Relaxed structures: P42/mmc PtS(112) on R3m KNO3(11-20)

2 cells of PtS(112) on 3 of KNO3(11-20), with [11-1] along [0001]; the film is strained by +4.9% and −4.2% in the plane and −0.9% along its normal. The learned potential PET-MAD placed the film on the substrate, for up to three pairs of terminations. DFT then relaxed up to 6 Å on each side of the interface, with the rest of the substrate held and the rest of the film rigid, and the same atoms of each slab alone.

The strained slab of P42/mmc PtS(112) alone (48 Pt and 48 S atoms), relaxed in r2SCAN+rVV10:
96
Lattice="5.4225 6.1993 0 -7.0873 6.1993 0 0 0 34.56" pbc="T T F"
S -2.903 2.821 6.846
S 1.803 4.176 6.846
S -6.447 5.92 6.846
S -1.741 7.275 6.846
Pt 1.373 1.865 7.147
Pt -2.171 4.965 7.147
Pt 3.83 5.188 7.147
Pt 0.286 8.287 7.148
S -0.054 2.44 8.744
Pt 0.433 4.701 8.654
S -3.597 5.539 8.744
S 1.046 6.949 8.744
Pt 3.222 7.732 8.655
Pt -3.11 7.8 8.654
S -2.498 10.049 8.743
Pt -0.321 10.831 8.655
Pt 0.641 1.354 10.649
Pt 3.421 4.393 10.649
Pt -2.902 4.454 10.649
S -0.706 5.243 10.629
S 3.911 6.675 10.629
Pt -0.122 7.493 10.649
S -4.25 8.342 10.629
S 0.368 9.775 10.629
S -2.195 3.3 12.531
Pt -0.006 4.12 12.531
S 2.182 4.94 12.53
S -5.738 6.4 12.531
Pt -3.549 7.22 12.531
Pt 2.705 7.22 12.53
S -1.362 8.039 12.53
Pt -0.839 10.32 12.53
Pt 0.117 0.686 14.429
S 0.64 2.966 14.43
Pt -3.426 3.786 14.429
Pt 2.829 3.786 14.43
S -2.903 6.065 14.43
Pt -0.714 6.885 14.43
S 1.473 7.705 14.429
S -2.07 10.805 14.429
S -1.114 1.171 16.329
Pt -0.591 3.452 16.329
S -4.658 4.271 16.329
S -0.068 5.731 16.329
Pt -4.135 6.551 16.329
Pt 2.121 6.551 16.33
S -3.612 8.831 16.329
Pt -1.423 9.651 16.33
Pt 2.244 3.117 18.228
S -1.823 3.937 18.228
S 2.767 5.396 18.229
Pt -1.3 6.217 18.228
Pt 4.956 6.217 18.229
S -5.367 7.036 18.228
S -0.777 8.496 18.229
Pt 1.412 9.316 18.229
Pt -1.176 2.783 20.128
S 1.012 3.602 20.127
Pt -4.719 5.882 20.128
Pt 1.535 5.883 20.127
S -2.531 6.702 20.127
S 2.058 8.162 20.128
Pt -2.009 8.982 20.127
S -1.485 11.261 20.128
S -0.529 1.628 22.027
Pt 1.659 2.448 22.028
S -4.073 4.728 22.027
Pt -1.884 5.548 22.028
Pt 4.37 5.548 22.026
S 0.303 6.367 22.027
Pt 0.826 8.648 22.026
S -3.24 9.467 22.027
Pt -1.758 2.17 23.896
S -1.185 4.425 23.922
Pt 1.007 5.223 23.896
Pt -5.302 5.269 23.896
S 3.166 6.091 23.922
S -4.728 7.525 23.922
Pt -2.537 8.323 23.896
S -0.378 9.191 23.922
S -2.961 2.704 25.791
S 1.696 4.104 25.791
S -6.504 5.804 25.791
S -1.848 7.203 25.791
Pt 1.205 1.84 25.901
Pt -2.339 4.939 25.901
Pt 3.828 5.012 25.902
Pt 0.284 8.112 25.902
Pt 0.182 4.641 27.355
Pt 3.205 7.474 27.353
Pt -3.362 7.741 27.355
Pt -0.339 10.574 27.353
S -0.221 2.348 27.673
S -3.764 5.447 27.673
S 0.984 6.765 27.67
S -2.559 9.864 27.67
